Relaxed structures from a DFT study of interstitial H near the interface of Si4O5N2 on Si(001)

They can include metastable forms and reference structures, such as a clean host or a free molecule. Learned potentials proposed many of the starting structures, and made any amorphous part.

A periodic cell (H7N22O54Si154, charge +1), relaxed in r2SCAN:
237
Lattice="11.5491 0 0 0 11.5491 0 -0.5436 -0.5228 28.8671" pbc="T T T"
O 10.908 7.316 0.158
O 3.304 11.328 0.303
O 0.385 11.364 0.27
Si 10.302 11.401 0.531
Si 9.302 3.847 0.553
O 5.18 6.036 0.576
Si 4.577 7.539 0.645
Si 4.942 11.263 0.632
Si 2.198 3.567 0.663
Si 5.193 3.29 0.83
Si 9.5 7.445 1.05
Si 2.278 7.584 1.01
Si 1.843 11.359 1.101
Si 9.554 1.791 1.8
O 5.568 8.086 1.817
Si 5.477 5.244 2.032
Si 1.798 5.527 2.027
Si 9.544 9.583 2.007
Si 5.48 1.464 2.136
Si 1.837 1.827 2.226
Si 9.384 5.495 2.24
Si 5.527 9.669 2.291
Si 1.817 9.428 2.359
Si 7.578 1.72 3.263
Si 11.352 1.855 3.404
Si 7.387 5.604 3.42
Si 11.412 5.555 3.436
Si 7.597 9.651 3.415
Si 3.655 5.564 3.504
Si 11.356 9.447 3.527
Si 3.691 1.723 3.632
Si 3.678 9.567 3.736
Si 7.494 3.647 4.737
Si 7.494 7.604 4.716
Si 7.579 -0.06 4.829
Si 11.354 7.491 4.823
Si 11.357 11.448 4.785
Si 3.697 3.687 4.912
Si 11.374 3.695 4.86
Si 3.694 7.514 4.873
Si 3.637 11.447 5.051
Si 9.404 7.531 6.144
Si 9.474 -0.107 6.199
Si 1.744 3.68 6.236
Si 5.639 3.67 6.217
Si 9.411 3.697 6.166
Si 1.735 7.531 6.193
Si 5.633 7.554 6.19
Si 5.651 11.426 6.226
Si 1.664 11.434 6.255
Si 9.415 5.626 7.545
Si 1.704 9.473 7.538
Si 9.44 9.477 7.516
Si 1.719 1.78 7.614
Si 5.62 1.767 7.597
Si 9.451 1.792 7.576
Si 1.74 5.624 7.581
Si 5.642 5.623 7.555
Si 5.613 9.481 7.555
Si 3.674 1.752 8.924
Si 7.531 1.758 8.947
Si 3.692 5.63 8.919
Si 11.35 5.63 8.93
Si 3.644 9.495 8.873
Si 7.533 9.489 8.914
Si 11.353 9.484 8.908
Si 11.361 1.779 8.962
Si 7.527 5.628 8.952
Si -0.179 -0.162 10.315
Si 3.654 -0.169 10.287
Si 7.519 -0.16 10.323
Si -0.18 3.695 10.299
Si 3.679 3.676 10.265
Si 7.516 3.681 10.279
Si -0.179 7.585 10.276
Si 3.655 7.595 10.256
Si 7.526 7.581 10.283
Si 9.431 3.644 11.621
Si 1.766 3.658 11.64
Si 5.592 3.684 11.633
Si 9.457 7.606 11.632
Si 5.577 7.659 11.612
Si 1.758 -0.171 11.69
Si 5.559 -0.161 11.665
Si 9.451 -0.156 11.685
Si 1.742 7.559 11.658
Si 9.473 5.614 12.845
Si 5.53 5.695 12.851
Si 5.557 1.757 13.02
Si 1.749 5.587 12.966
Si 1.74 1.754 13.063
Si 9.436 1.76 13.059
Si 1.797 9.462 13.083
Si 5.609 9.523 13.114
Si 9.443 9.494 13.078
Si 7.509 5.774 14.047
Si -0.221 5.437 14.251
Si 3.687 5.672 14.313
Si -0.191 1.708 14.443
Si 7.474 1.723 14.386
Si 3.668 1.811 14.441
Si -0.159 9.42 14.403
Si 3.706 9.458 14.531
Si 7.55 9.623 14.519
Si 7.319 3.857 15.29
Si -0.133 7.363 15.529
Si 7.52 7.548 15.596
Si -0.193 -0.236 15.815
Si 3.729 -0.102 15.822
Si -0.272 3.612 15.837
Si 3.604 3.806 15.752
Si 3.724 7.473 15.877
Si 7.615 -0.017 16.062
Si 9.058 3.854 16.75
Si 5.614 4.442 16.806
Si 9.479 7.081 16.776
Si 1.675 6.876 16.93
Si 1.74 0.174 17.029
H 1.724 1.672 17.05
Si 5.768 6.795 16.951
Si 1.693 4.369 17.067
Si 5.574 -0.046 17.316
N 9.277 5.425 17.413
Si 9.673 -0.041 17.485
O 8.297 2.758 17.788
O 1.357 7.836 18.236
O 5.356 10.106 18.219
N 5.646 1.338 18.439
O 6.033 3.951 18.355
N 9.766 7.627 18.42
O 10.228 1.116 18.547
O 6.265 6.97 18.515
O 9.47 10.231 18.472
Si 6.895 2.597 18.614
O 1.966 3.709 18.556
Si 9.692 5.999 18.946
Si 1.833 -0.059 19.363
Si 9.382 8.93 19.425
O 11.12 5.429 19.464
N 3.549 -0.111 19.625
O 3.404 8.659 19.571
Si 4.415 9.932 19.557
Si 1.795 8.367 19.69
Si 4.53 1.313 19.795
Si 7.127 7.054 19.883
Si 10.857 1.316 20.048
N 1.034 1.481 19.962
Si 1.912 3.033 20.032
N 7.793 8.655 20.019
O 7.396 2.318 20.122
N 8.474 5.913 20.127
N 1.174 9.983 20.058
N 3.475 2.522 20.572
O 1.343 7.095 20.687
O 7.549 -0.307 20.811
Si 0.439 5.692 20.815
O 10.36 9.016 20.774
O 5.4 9.694 20.821
O 10.591 -0.013 20.923
O 10.139 2.49 20.922
H 6.145 6.829 20.946
O 1.317 4.287 20.983
Si 7.005 9.74 21.061
Si 7.032 1.178 21.238
Si -0.114 10.187 21.18
N 5.354 1.149 21.353
Si 9.007 5.625 21.724
N 10.739 5.857 22.032
H 2.881 0.533 22.102
Si 3.867 1.616 22.072
O 8.614 4.146 22.245
Si 9.232 2.656 22.276
O 7.974 1.639 22.471
O 8.1 6.668 22.581
O 7.307 9.263 22.604
O 0.533 10.371 22.674
Si 7.22 7.802 23.289
O 5.632 7.42 23.367
O 3.942 2.062 23.647
O 10.126 2.432 23.599
H 1.284 4.765 23.721
Si 10.958 6.162 23.71
O 10.788 7.75 24.062
Si 1.004 10.902 24.153
N 0.861 5.473 24.308
O 3.215 8.107 24.329
O 2.509 -0.056 24.38
H 7.093 4.366 24.356
O 9.656 5.543 24.485
O 0.046 0.557 24.633
Si 4.684 7.511 24.67
Si 3.573 1.06 24.91
N 7.824 7.761 24.913
Si 10.499 1.681 24.968
N 0.869 9.499 25.125
N 7.102 4.97 25.168
Si 8.381 6.094 25.31
Si 10.903 8.763 25.324
O 4.908 0.286 25.422
O 4.579 6.034 25.366
O 9.773 9.92 25.412
Si 2.186 8.52 25.538
O 9.26 0.939 25.732
N 5.363 8.619 25.819
Si 7.019 8.881 25.918
O 11.04 2.815 25.97
Si 1.351 5.565 25.959
N 7.266 10.574 26.013
O 3.036 1.969 26.138
Si 5.716 5.157 26.149
O 1.803 7.097 26.216
Si 8.91 11.008 26.255
O 2.477 4.489 26.399
O 2.954 9.405 26.643
Si 5.915 -0.048 26.657
O 10.856 7.938 26.714
N 5.097 3.698 26.801
N 8.867 6.183 26.944
Si 3.398 3.304 27.02
N 0.007 5.277 27.007
Si 4.437 9.121 27.174
O 6.498 1.319 27.301
Si -0.385 3.634 27.348
O 6.281 6.113 27.371
Si 10.472 6.529 27.424
O 7.442 8.412 27.547
Si 6.076 2.774 27.935
N 5.117 10.543 27.883
O 9.13 10.794 27.872
Si 7.642 6.689 27.998
H 7.931 9.089 28.056
O 0.717 2.848 28.212
O 4.373 7.899 28.208
O 9.876 3.614 28.291
O 7.426 3.494 28.468
H 1.216 7.299 28.519
N 3.189 3.001 28.731

A periodic cell (H7N22O54Si154, charge +1), relaxed in r2SCAN:
237
Lattice="11.5491 0 0 0 11.5491 0 -0.5436 -0.5228 28.8671" pbc="T T T"
O 10.919 7.345 0.155
O 3.303 11.33 0.296
O 0.362 11.373 0.262
Si 9.307 3.868 0.543
O 5.172 6.04 0.575
Si 4.583 7.547 0.643
Si 4.947 11.269 0.617
Si 2.21 3.58 0.664
Si 10.314 11.37 0.657
Si 5.204 3.294 0.824
Si 9.483 7.461 1.011
Si 2.282 7.591 1.003
Si 1.845 11.366 1.093
Si 9.548 1.813 1.803
O 5.571 8.09 1.819
Si 5.481 5.25 2.026
Si 1.804 5.538 2.026
Si 5.478 1.467 2.13
Si 9.553 9.548 2.064
Si 1.84 1.833 2.218
Si 9.386 5.52 2.224
Si 5.533 9.676 2.28
Si 1.817 9.434 2.354
Si 7.571 1.722 3.266
Si 11.358 1.852 3.403
Si 7.393 5.61 3.412
Si 11.412 5.561 3.426
Si 7.589 9.655 3.43
Si 3.661 5.569 3.502
Si 3.691 1.726 3.629
Si 11.375 9.447 3.555
Si 3.683 9.576 3.727
Si 7.496 3.655 4.734
Si 7.495 7.603 4.72
Si 7.58 -0.053 4.836
Si 11.364 7.484 4.833
Si 11.366 11.453 4.796
Si 3.698 3.691 4.909
Si 11.374 3.701 4.853
Si 3.698 7.521 4.868
Si 3.64 11.45 5.049
Si 9.408 7.533 6.145
Si 9.478 -0.103 6.203
Si 1.744 3.682 6.232
Si 5.64 3.673 6.214
Si 9.413 3.7 6.163
Si 1.745 7.53 6.196
Si 5.633 7.558 6.19
Si 5.651 11.432 6.229
Si 1.672 -0.11 6.261
Si 9.417 5.628 7.544
Si 1.708 9.475 7.539
Si 9.444 9.48 7.517
Si 1.724 1.786 7.617
Si 5.622 1.772 7.598
Si 9.454 1.797 7.577
Si 1.745 5.623 7.582
Si 5.643 5.626 7.554
Si 5.616 9.484 7.555
Si 3.678 1.757 8.927
Si 7.534 1.761 8.947
Si 3.696 5.63 8.921
Si 11.353 5.631 8.929
Si 3.647 9.497 8.874
Si 7.535 9.491 8.914
Si 11.357 9.486 8.908
Si 11.364 1.782 8.963
Si 7.529 5.63 8.95
Si -0.176 -0.16 10.315
Si 3.657 -0.167 10.286
Si 7.521 -0.158 10.323
Si -0.177 3.698 10.299
Si 3.683 3.678 10.269
Si 7.518 3.683 10.279
Si -0.176 7.587 10.275
Si 3.657 7.596 10.256
Si 7.528 7.583 10.282
Si 9.433 3.645 11.62
Si 1.768 3.659 11.641
Si 5.596 3.685 11.636
Si 9.459 7.607 11.631
Si 5.58 7.66 11.611
Si 1.761 -0.17 11.69
Si 5.562 -0.16 11.665
Si 9.453 -0.154 11.685
Si 1.744 7.561 11.658
Si 9.475 5.615 12.844
Si 5.533 5.696 12.851
Si 5.56 1.757 13.021
Si 1.752 5.588 12.966
Si 1.743 1.755 13.062
Si 9.439 1.761 13.058
Si 1.798 9.464 13.084
Si 5.611 9.523 13.114
Si 9.445 9.495 13.077
Si 7.511 5.775 14.046
Si -0.22 5.439 14.249
Si 3.689 5.672 14.313
Si -0.189 1.708 14.442
Si 7.477 1.721 14.386
Si 3.67 1.81 14.44
Si -0.158 9.423 14.405
Si 3.708 9.458 14.53
Si 7.552 9.623 14.518
Si 7.319 3.856 15.287
Si -0.132 7.364 15.528
Si 7.522 7.548 15.596
Si -0.194 -0.233 15.817
Si 3.73 -0.103 15.82
Si -0.271 3.612 15.833
Si 3.605 3.805 15.75
Si 3.727 7.472 15.877
Si 7.618 -0.018 16.063
Si 9.059 3.853 16.747
Si 5.616 4.441 16.804
Si 9.481 7.08 16.776
Si 1.677 6.874 16.927
Si 1.741 0.173 17.027
H 1.729 1.672 17.048
Si 5.771 6.794 16.95
Si 1.692 4.368 17.063
Si 5.576 -0.05 17.313
N 9.278 5.423 17.41
Si 9.673 -0.04 17.492
O 8.297 2.756 17.783
O 1.358 7.834 18.232
O 5.356 10.103 18.215
N 5.647 1.336 18.434
O 6.034 3.948 18.352
N 9.769 7.622 18.42
O 6.27 6.965 18.513
O 9.477 10.227 18.472
O 10.22 1.118 18.558
Si 6.896 2.595 18.61
O 1.961 3.704 18.551
Si 9.694 5.993 18.945
Si 1.833 -0.063 19.361
Si 9.384 8.924 19.425
O 11.123 5.422 19.459
N 3.549 -0.115 19.62
O 3.406 8.655 19.568
Si 4.417 9.928 19.554
Si 1.797 8.363 19.687
Si 4.529 1.31 19.787
Si 7.13 7.048 19.884
N 1.032 1.477 19.964
Si 1.91 3.029 20.026
N 7.795 8.65 20.015
Si 10.855 1.312 20.058
O 7.4 2.314 20.117
N 8.477 5.905 20.125
N 1.175 9.979 20.056
N 3.475 2.52 20.562
O 1.345 7.09 20.683
O 7.548 -0.31 20.8
Si 0.44 5.686 20.81
O 10.364 9.008 20.774
O 5.402 9.691 20.817
O 10.588 -0.023 20.923
H 6.145 6.823 20.944
O 10.145 2.478 20.951
O 1.319 4.283 20.979
Si 7.008 9.735 21.058
Si 7.029 1.173 21.23
Si -0.111 10.181 21.177
N 5.352 1.147 21.345
Si 9.008 5.622 21.726
N 10.743 5.847 22.028
H 2.882 0.537 22.097
Si 3.867 1.62 22.063
Si 9.219 2.65 22.294
O 8.613 4.143 22.252
O 7.96 1.632 22.472
O 8.105 6.673 22.572
O 7.317 9.266 22.599
O 0.538 10.376 22.67
Si 7.23 7.808 23.294
O 5.641 7.424 23.362
O 3.939 2.077 23.635
O 10.078 2.413 23.64
H 1.331 4.794 23.712
Si 10.966 6.151 23.706
O 10.807 7.744 24.05
Si 1.013 10.906 24.145
N 0.869 5.468 24.309
O 3.23 8.111 24.324
O 2.509 -0.037 24.374
H 7.079 4.389 24.356
O 9.664 5.54 24.482
O 0.043 0.555 24.631
Si 4.702 7.519 24.672
Si 3.576 1.078 24.901
N 7.836 7.761 24.906
Si 10.522 1.689 24.998
N 0.884 9.503 25.116
N 7.116 4.972 25.181
Si 8.394 6.099 25.316
Si 10.926 8.754 25.307
O 4.912 0.3 25.403
O 4.596 6.045 25.375
O 9.794 9.923 25.377
Si 2.204 8.527 25.532
N 5.375 8.63 25.815
O 9.327 0.938 25.855
O -0.473 2.835 25.97
Si 1.36 5.576 25.959
Si 7.043 8.844 25.98
N 7.264 10.581 25.976
O 3.046 1.985 26.133
Si 5.739 5.181 26.172
O 1.813 7.108 26.211
Si 8.89 10.987 26.168
O 2.485 4.503 26.407
Si 5.916 -0.043 26.636
O 2.965 9.414 26.637
O 10.87 7.959 26.709
N 5.107 3.712 26.805
N 8.878 6.197 26.944
Si 3.411 3.318 27.02
N 0.015 5.297 27.009
Si 4.451 9.126 27.166
O 6.508 1.322 27.282
Si -0.37 3.658 27.351
O 6.302 6.128 27.391
Si 10.471 6.548 27.421
O 7.521 8.469 27.527
Si 6.084 2.776 27.924
Si 7.647 6.841 27.948
N 5.117 10.559 27.868
O 9.058 10.583 27.9
H 8.471 9.754 27.96
O 0.727 2.864 28.215
O 4.375 7.916 28.213
O 9.886 3.616 28.284
O 7.436 3.48 28.461
H 1.224 7.307 28.513
N 3.199 3.005 28.73

A periodic cell (H7N22O54Si154, charge +1), relaxed in r2SCAN:
237
Lattice="11.5491 0 0 0 11.5491 0 -0.5436 -0.5228 28.8671" pbc="T T T"
O 10.911 7.288 0.149
O 0.42 11.348 0.319
O 3.298 11.316 0.332
Si 10.339 11.428 0.54
Si 9.306 3.846 0.587
O 5.154 6.028 0.59
Si 4.569 7.537 0.648
Si 2.187 3.556 0.656
Si 4.927 11.254 0.67
Si 5.181 3.303 0.854
Si 9.485 7.431 1.022
Si 2.27 7.591 1.015
Si 1.858 11.35 1.158
Si 9.566 1.795 1.828
O 5.565 8.08 1.817
Si 1.79 5.526 2.022
Si 9.554 9.573 1.966
Si 5.486 1.47 2.147
Si 5.467 5.255 2.052
Si 1.84 1.835 2.246
Si 9.384 5.508 2.252
Si 5.538 9.657 2.306
Si 1.823 9.415 2.397
Si 7.585 1.72 3.277
Si 11.359 1.86 3.428
Si 7.388 5.607 3.429
Si 11.411 5.556 3.442
Si 7.62 9.651 3.403
Si 3.642 5.567 3.513
Si 11.341 9.452 3.525
Si 3.697 1.731 3.646
Si 3.692 9.56 3.756
Si 7.497 3.651 4.746
Si 7.499 7.608 4.719
Si 7.584 -0.067 4.831
Si 11.353 7.496 4.825
Si 11.362 11.446 4.793
Si 3.701 3.694 4.926
Si 11.381 3.703 4.875
Si 3.697 7.51 4.89
Si 3.644 11.448 5.06
Si 9.407 7.531 6.15
Si 9.478 -0.106 6.204
Si 1.748 3.683 6.248
Si 5.645 3.674 6.226
Si 9.415 3.701 6.174
Si 1.733 7.535 6.199
Si 5.641 7.554 6.197
Si 5.658 11.426 6.231
Si 1.668 11.434 6.261
Si 1.708 9.476 7.545
Si 9.444 9.478 7.52
Si 1.724 1.78 7.62
Si 5.626 1.768 7.602
Si 9.454 1.794 7.58
Si 1.744 5.629 7.588
Si 5.651 5.626 7.564
Si 9.418 5.628 7.552
Si 5.617 9.482 7.561
Si 3.68 1.754 8.928
Si 3.698 5.634 8.924
Si 11.354 5.632 8.936
Si 3.648 9.497 8.878
Si 7.537 9.49 8.918
Si 11.357 9.486 8.913
Si 7.536 1.761 8.951
Si 11.365 1.781 8.966
Si 7.534 5.63 8.96
Si -0.175 -0.159 10.319
Si 3.659 -0.167 10.29
Si 7.523 -0.159 10.326
Si -0.175 3.696 10.303
Si 3.684 3.678 10.267
Si 7.521 3.682 10.285
Si -0.174 7.588 10.28
Si 3.661 7.597 10.26
Si 7.532 7.584 10.288
Si 9.436 3.645 11.625
Si 1.771 3.659 11.643
Si 5.596 3.687 11.636
Si 9.462 7.608 11.635
Si 5.582 7.662 11.615
Si 1.764 -0.169 11.692
Si 5.564 -0.158 11.667
Si 9.455 -0.153 11.688
Si 1.748 7.561 11.66
Si 9.479 5.615 12.848
Si 5.536 5.697 12.852
Si 5.561 1.759 13.022
Si 1.755 5.589 12.967
Si 1.746 1.756 13.066
Si 9.442 1.762 13.062
Si 1.805 9.464 13.082
Si 5.614 9.526 13.115
Si 9.448 9.496 13.079
Si 7.514 5.776 14.048
Si -0.215 5.439 14.253
Si 3.693 5.675 14.313
Si -0.185 1.709 14.446
Si 7.478 1.726 14.386
Si 3.674 1.813 14.443
Si -0.151 9.421 14.399
Si 3.712 9.461 14.531
Si 7.554 9.627 14.517
Si 7.324 3.859 15.292
Si -0.127 7.367 15.529
Si 7.522 7.552 15.593
Si -0.184 -0.24 15.812
Si 3.738 -0.101 15.823
Si -0.265 3.614 15.839
Si 3.611 3.809 15.752
Si 3.729 7.476 15.876
Si 7.62 -0.015 16.059
Si 9.066 3.86 16.749
Si 5.62 4.446 16.808
Si 9.482 7.09 16.771
Si 5.772 6.8 16.948
Si 1.681 6.881 16.93
Si 1.747 0.175 17.027
H 1.729 1.674 17.047
Si 1.7 4.375 17.064
Si 5.583 -0.046 17.318
N 9.281 5.433 17.407
Si 9.677 -0.045 17.473
O 8.307 2.765 17.792
O 1.364 7.843 18.236
O 5.367 10.11 18.228
N 5.655 1.341 18.441
O 6.04 3.954 18.358
N 9.765 7.636 18.417
O 10.245 1.115 18.526
O 6.268 6.981 18.512
O 9.458 10.24 18.474
Si 6.904 2.602 18.613
O 1.979 3.715 18.553
Si 9.695 6.007 18.939
Si 1.844 -0.055 19.36
Si 9.378 8.936 19.424
O 11.126 5.438 19.453
N 3.559 -0.106 19.63
O 3.41 8.665 19.577
Si 4.424 9.936 19.563
Si 1.8 8.373 19.691
Si 4.541 1.317 19.794
Si 7.127 7.056 19.882
Si 10.867 1.324 20.025
N 1.045 1.487 19.954
Si 1.92 3.038 20.027
N 7.793 8.656 20.031
O 7.405 2.317 20.121
N 8.476 5.918 20.117
N 1.18 9.99 20.06
N 3.483 2.526 20.573
O 1.346 7.1 20.686
O 7.556 -0.309 20.827
Si 0.441 5.696 20.805
O 10.36 9.029 20.771
O 5.404 9.698 20.833
O 10.598 0.004 20.915
O 10.142 2.509 20.876
H 6.143 6.823 20.941
O 1.323 4.293 20.977
Si 7.008 9.739 21.076
Si 7.045 1.181 21.241
Si -0.113 10.199 21.173
N 5.365 1.157 21.358
Si 9.007 5.633 21.713
N 10.739 5.854 22.02
H 2.891 0.532 22.101
Si 3.873 1.619 22.067
Si 9.25 2.671 22.239
O 8.612 4.151 22.226
O 8.004 1.644 22.464
O 8.1 6.675 22.569
O 7.307 9.266 22.625
O 0.523 10.38 22.674
Si 7.218 7.796 23.299
O 5.629 7.418 23.363
O 10.194 2.455 23.533
O 3.938 2.059 23.647
H 1.334 4.813 23.685
Si 10.953 6.142 23.7
O 10.771 7.733 24.046
Si 0.997 10.89 24.156
H 7.052 4.374 24.313
N 0.855 5.457 24.301
O 3.208 8.094 24.327
O 2.507 -0.071 24.38
O 9.654 5.511 24.468
O 0.043 0.548 24.654
Si 4.683 7.508 24.668
Si 3.57 1.048 24.896
Si 10.487 1.688 24.91
N 7.821 7.72 24.916
N 0.858 9.478 25.119
N 7.092 4.936 25.153
Si 8.385 6.042 25.316
Si 10.895 8.731 25.314
O 4.937 0.265 25.376
O 4.588 6.036 25.373
O 9.758 9.899 25.396
O 9.173 0.92 25.529
Si 2.175 8.495 25.536
N 5.358 8.64 25.804
O 10.955 2.775 25.99
Si 1.344 5.539 25.953
Si 7.024 8.704 26.049
O 3.061 1.925 26.154
Si 5.718 5.137 26.154
O 1.805 7.071 26.215
Si 9.017 11.048 26.246
N 7.296 10.521 26.345
O 2.47 4.452 26.372
O 2.939 9.389 26.638
Si 5.806 -0.003 26.707
O 10.848 7.907 26.697
N 5.085 3.68 26.799
N 8.861 6.127 26.943
Si 3.394 3.284 27.024
N 0 5.249 26.994
Si 4.42 9.106 27.173
O 6.441 1.328 27.333
Si -0.399 3.612 27.354
O 6.285 6.025 27.401
Si 10.454 6.498 27.417
H 7.398 10.317 27.356
O 7.438 8.329 27.572
O 9.318 -0.505 27.828
N 5.058 10.55 27.892
Si 6.063 2.806 27.968
Si 7.629 6.727 27.979
O 0.732 2.825 28.183
O 4.374 7.885 28.202
O 9.902 3.608 28.346
O 7.447 3.461 28.473
H 1.204 7.322 28.528
N 3.186 2.991 28.735

A periodic cell (H7N22O54Si154, charge +1), relaxed in r2SCAN:
237
Lattice="11.5491 0 0 0 11.5491 0 -0.5436 -0.5228 28.8671" pbc="T T T"
O 10.923 7.28 0.153
O 0.373 11.354 0.288
O 3.259 11.383 0.259
Si 4.87 -0.001 0.427
Si 10.278 11.427 0.486
Si 2.2 3.568 0.638
Si 9.302 3.847 0.551
O 5.184 6.045 0.575
Si 4.598 7.55 0.67
Si 5.21 3.306 0.8
Si 9.476 7.435 0.986
Si 2.289 7.58 0.978
Si 1.812 11.379 1.108
H 5.363 10.23 1.242
Si 9.558 1.791 1.796
Si 9.582 9.562 1.941
Si 5.491 5.247 2.026
Si 1.802 5.528 2.008
O 5.527 7.987 1.956
Si 5.476 1.488 2.142
Si 1.817 1.844 2.224
Si 9.392 5.51 2.218
Si 1.826 9.422 2.329
Si 5.592 9.458 2.636
Si 7.601 1.69 3.256
Si 11.34 1.857 3.411
Si 7.409 5.578 3.414
Si 11.414 5.555 3.419
Si 3.656 5.547 3.491
Si 11.361 9.45 3.507
Si 7.741 9.604 3.476
Si 3.669 1.71 3.625
Si 3.602 9.548 3.81
Si 7.496 3.626 4.734
Si 7.594 -0.073 4.843
Si 11.366 7.489 4.808
Si 7.524 7.55 4.754
Si 11.367 11.444 4.78
Si 3.7 3.677 4.909
Si 11.379 3.701 4.856
Si 3.684 7.471 4.904
Si 3.636 -0.092 5.077
Si 9.492 -0.111 6.208
Si 1.745 3.672 6.235
Si 5.643 3.657 6.214
Si 9.418 3.687 6.163
Si 1.723 7.515 6.21
Si 5.639 7.541 6.201
Si 9.436 7.513 6.164
Si 5.66 11.413 6.235
Si 1.657 11.434 6.269
Si 1.708 9.467 7.544
Si 9.449 9.47 7.521
Si 1.722 1.779 7.623
Si 5.627 1.759 7.6
Si 9.462 1.788 7.582
Si 1.742 5.607 7.592
Si 5.647 5.607 7.56
Si 9.426 5.607 7.555
Si 5.617 9.469 7.564
Si 3.68 1.745 8.927
Si 7.539 1.752 8.948
Si 3.697 5.621 8.924
Si 11.356 5.613 8.943
Si 3.647 9.488 8.879
Si 7.54 9.482 8.917
Si 11.359 9.478 8.915
Si 11.367 1.775 8.973
Si 7.534 5.62 8.955
Si -0.174 -0.168 10.321
Si 3.659 -0.175 10.29
Si 7.524 -0.166 10.325
Si -0.174 3.686 10.313
Si 3.685 3.668 10.269
Si 7.522 3.674 10.283
Si -0.174 7.577 10.279
Si 3.66 7.587 10.259
Si 7.531 7.574 10.285
Si 9.434 3.638 11.628
Si 1.774 3.651 11.647
Si 5.598 3.679 11.636
Si 9.462 7.601 11.633
Si 5.582 7.655 11.614
Si 1.765 -0.176 11.694
Si 5.565 -0.165 11.667
Si 9.455 -0.16 11.688
Si 1.748 7.553 11.66
Si 9.477 5.61 12.847
Si 5.535 5.691 12.852
Si 5.562 1.753 13.023
Si 1.755 5.582 12.969
Si 1.747 1.749 13.068
Si 9.441 1.755 13.063
Si 1.804 9.457 13.084
Si 5.615 9.519 13.115
Si 9.447 9.49 13.079
Si 7.513 5.773 14.047
Si -0.216 5.435 14.251
Si 3.693 5.67 14.313
Si -0.185 1.704 14.446
Si 7.478 1.72 14.388
Si 3.674 1.808 14.444
Si -0.153 9.417 14.401
Si 3.713 9.456 14.531
Si 7.554 9.622 14.518
Si 7.323 3.855 15.289
Si -0.129 7.361 15.528
Si 7.524 7.547 15.594
Si -0.184 -0.241 15.813
Si 3.736 -0.105 15.823
Si -0.269 3.611 15.837
Si 3.608 3.805 15.751
Si 3.73 7.472 15.876
Si 7.621 -0.019 16.062
Si 9.063 3.856 16.751
Si 5.619 4.444 16.804
Si 9.482 7.083 16.776
Si 1.679 6.88 16.929
Si 1.747 0.171 17.028
H 1.731 1.67 17.037
Si 5.774 6.797 16.951
Si 1.696 4.373 17.062
Si 5.582 -0.047 17.318
N 9.28 5.427 17.41
Si 9.68 -0.044 17.479
O 8.302 2.756 17.783
O 1.365 7.845 18.229
O 5.363 10.106 18.217
O 6.039 3.952 18.35
N 5.653 1.34 18.434
N 9.768 7.631 18.415
O 10.24 1.112 18.533
O 1.968 3.711 18.547
O 6.272 6.975 18.51
O 9.471 10.231 18.464
Si 6.901 2.599 18.612
Si 9.693 6.003 18.946
Si 1.842 -0.057 19.364
Si 9.383 8.932 19.423
O 11.125 5.436 19.455
N 3.558 -0.107 19.619
O 3.411 8.663 19.566
Si 4.424 9.935 19.558
Si 1.802 8.371 19.688
Si 4.538 1.318 19.791
Si 7.128 7.061 19.886
Si 10.864 1.319 20.037
N 1.041 1.484 19.952
Si 1.913 3.037 20.024
N 7.793 8.663 20.015
O 7.4 2.325 20.118
N 8.475 5.921 20.122
N 1.181 9.988 20.057
N 3.479 2.529 20.556
O 1.349 7.098 20.678
O 7.551 -0.297 20.804
Si 0.439 5.698 20.811
O 10.365 9.022 20.767
O 5.407 9.702 20.821
O 10.603 -0.006 20.921
O 10.139 2.502 20.886
H 6.138 6.835 20.94
O 1.317 4.29 20.973
Si 7.013 9.748 21.066
Si 7.041 1.188 21.24
Si -0.107 10.189 21.182
N 5.36 1.165 21.352
Si 9.005 5.643 21.725
N 10.74 5.871 22.022
H 2.89 0.537 22.086
Si 3.865 1.631 22.059
O 8.618 4.156 22.229
Si 9.249 2.672 22.254
O 7.996 1.65 22.462
O 8.095 6.691 22.566
O 7.325 9.28 22.603
O 0.539 10.357 22.675
Si 7.233 7.826 23.31
O 5.642 7.451 23.373
O 10.185 2.452 23.547
O 3.905 2.096 23.627
H 1.241 4.712 23.713
Si 10.958 6.163 23.705
O 10.813 7.748 24.072
Si 1.017 10.889 24.154
H 7.069 4.394 24.328
N 0.857 5.451 24.288
O 3.233 8.126 24.344
O 2.527 -0.07 24.368
O 9.651 5.541 24.461
O 0.068 0.558 24.619
Si 4.708 7.536 24.687
Si 3.582 1.062 24.876
Si 10.501 1.676 24.92
N 7.837 7.76 24.917
N 0.889 9.494 25.14
N 7.104 4.968 25.16
O 4.953 0.312 25.32
Si 8.385 6.096 25.306
Si 10.917 8.758 25.341
O 4.59 6.054 25.376
O 9.8 9.919 25.43
O 9.223 0.935 25.59
Si 2.194 8.497 25.551
N 5.381 8.634 25.839
Si 1.343 5.537 25.938
O 11.02 2.788 25.961
Si 7.07 8.846 26.025
N 7.284 10.568 25.99
O 3.064 1.933 26.142
Si 5.731 5.172 26.154
O 1.81 7.061 26.198
Si 8.913 11.029 26.222
O 2.47 4.456 26.372
Si 5.957 -0.027 26.552
O 10.889 7.92 26.722
O 2.948 9.322 26.714
N 5.096 3.7 26.785
N 8.869 6.166 26.936
Si 3.408 3.291 26.995
N 0.005 5.254 26.996
O 6.511 1.339 27.232
Si 4.467 9.127 27.181
Si -0.391 3.614 27.331
O 6.288 6.07 27.402
Si 10.462 6.511 27.411
O 7.469 8.411 27.548
N 5.062 10.648 27.791
O 9.205 11.022 27.825
Si 6.092 2.776 27.891
Si 7.629 6.818 27.932
O 0.727 2.832 28.191
O 9.892 3.58 28.304
O 4.497 8.024 28.355
O 7.431 3.47 28.47
H 1.235 7.311 28.489
N 3.197 2.989 28.718
